Relaxed surfaces of Cs2Zn3GeSb4 (Ibam)

Miller indices refer to the conventional cell with roughly a = 6.2 Å, b = 12.4 Å, c = 16.4 Å. A slab's termination, or an adsorbate's site, needn't be the most stable one. Unless it was free, the lattice is the bulk crystal's, which may come from another functional.

A (001) slab with O added as an adsorbate (8 Cs, 4 Ge, 1 O, 16 Sb and 12 Zn atoms), relaxed in RPBE with the first 22 atoms held:
41
Lattice="6.4453 0 0 0 12.7132 0 0 0 33.4464" pbc="T T F"
Cs 1.465 1.762 7.532
Cs 1.757 8.119 7.532
Sb 4.725 1.787 9.552
Sb 1.544 4.95 9.555
Sb 4.943 8.143 9.552
Sb 1.679 11.307 9.555
Ge 3.301 0.082 11.203
Zn 6.431 0.077 11.206
Zn 0.034 3.139 11.212
Zn 3.172 3.423 11.229
Zn 3.237 6.433 11.206
Ge 6.367 6.439 11.203
Zn 3.188 9.495 11.212
Zn 0.051 9.78 11.229
Sb 1.687 1.588 12.846
Sb 1.536 7.944 12.846
Sb 4.922 4.78 12.882
Sb 4.746 11.136 12.882
Cs 1.662 4.784 15.434
Cs 1.561 11.14 15.434
Cs 4.885 1.573 15.512
Cs 4.783 7.93 15.512
Sb 4.725 11.152 17.87
Sb 1.526 7.912 18.104
Sb 1.719 1.55 18.181
Sb 4.968 4.673 18.196
Zn 6.227 9.51 19.481
Zn 3.412 9.222 19.564
Zn 6.377 12.704 19.559
Ge 3.413 0.037 19.672
Ge 0.14 6.223 19.798
Zn 3.276 6.254 19.813
Zn 3.293 3.268 19.939
Zn 0.126 2.978 19.968
O 0.461 11.054 20.675
Sb 4.983 7.792 21.355
Sb 2.378 10.949 21.386
Sb 4.857 1.495 21.476
Sb 1.605 4.715 21.553
Cs 5.706 11.012 23.395
Cs 4.786 4.679 23.477

A (001) slab with O added as an adsorbate (8 Cs, 4 Ge, 1 O, 16 Sb and 12 Zn atoms), relaxed in RPBE with the first 22 atoms held:
41
Lattice="6.4453 0 0 0 12.7132 0 0 0 33.4464" pbc="T T F"
Cs 1.465 1.762 7.532
Cs 1.757 8.119 7.532
Sb 4.725 1.787 9.552
Sb 1.544 4.95 9.555
Sb 4.943 8.143 9.552
Sb 1.679 11.307 9.555
Ge 3.301 0.082 11.203
Zn 6.431 0.077 11.206
Zn 0.034 3.139 11.212
Zn 3.172 3.423 11.229
Zn 3.237 6.433 11.206
Ge 6.367 6.439 11.203
Zn 3.188 9.495 11.212
Zn 0.051 9.78 11.229
Sb 1.687 1.588 12.846
Sb 1.536 7.944 12.846
Sb 4.922 4.78 12.882
Sb 4.746 11.136 12.882
Cs 1.662 4.784 15.434
Cs 1.561 11.14 15.434
Cs 4.885 1.573 15.512
Cs 4.783 7.93 15.512
Sb 1.439 7.931 17.995
Sb 4.986 4.744 18.139
Sb 4.821 11.171 18.149
Sb 1.756 1.59 18.168
Zn 3.089 9.515 19.505
Zn 3.27 6.392 19.586
Ge 0.229 6.178 19.75
Zn 0.305 9.934 19.681
Ge 3.444 0.156 19.837
Zn 0.201 0.05 19.93
Zn 3.456 3.244 19.869
Zn 0.231 3.01 19.966
Sb 5.155 8.112 21.007
Sb 1.854 4.796 21.476
Sb 2.021 11.173 21.453
Sb 5.021 1.565 21.609
O 5.052 7.966 22.952
Cs 5.038 5.224 23.594
Cs 5.259 10.722 23.691

A (001) slab (8 Cs, 4 Ge, 16 Sb and 12 Zn atoms), relaxed in RPBE with the first 22 atoms held:
40
Lattice="6.4453 0 0 0 12.7132 0 0 0 33.4464" pbc="T T F"
Cs 1.465 1.762 7.532
Cs 1.757 8.119 7.532
Sb 4.725 1.787 9.552
Sb 1.544 4.95 9.555
Sb 4.943 8.143 9.552
Sb 1.679 11.307 9.555
Ge 3.301 0.082 11.203
Zn 6.431 0.077 11.206
Zn 0.034 3.139 11.212
Zn 3.172 3.423 11.229
Zn 3.237 6.433 11.206
Ge 6.367 6.439 11.203
Zn 3.188 9.495 11.212
Zn 0.051 9.78 11.229
Sb 1.687 1.588 12.846
Sb 1.536 7.944 12.846
Sb 4.922 4.78 12.882
Sb 4.746 11.136 12.882
Cs 1.662 4.784 15.434
Cs 1.561 11.14 15.434
Cs 4.885 1.573 15.512
Cs 4.783 7.93 15.512
Sb 1.712 1.566 18.075
Sb 4.927 4.764 18.109
Sb 1.506 7.92 18.061
Sb 4.743 11.124 18.107
Zn 6.392 2.913 19.736
Zn 3.255 3.215 19.743
Zn 3.212 6.27 19.733
Zn 3.267 9.265 19.722
Zn 6.407 9.57 19.729
Zn 0.001 12.627 19.749
Ge 0.086 6.263 19.753
Ge 3.133 12.615 19.757
Sb 4.746 1.384 21.404
Sb 1.48 4.55 21.404
Sb 4.899 7.733 21.393
Sb 1.718 10.905 21.398
Cs 4.67 4.569 23.427
Cs 4.963 10.921 23.418
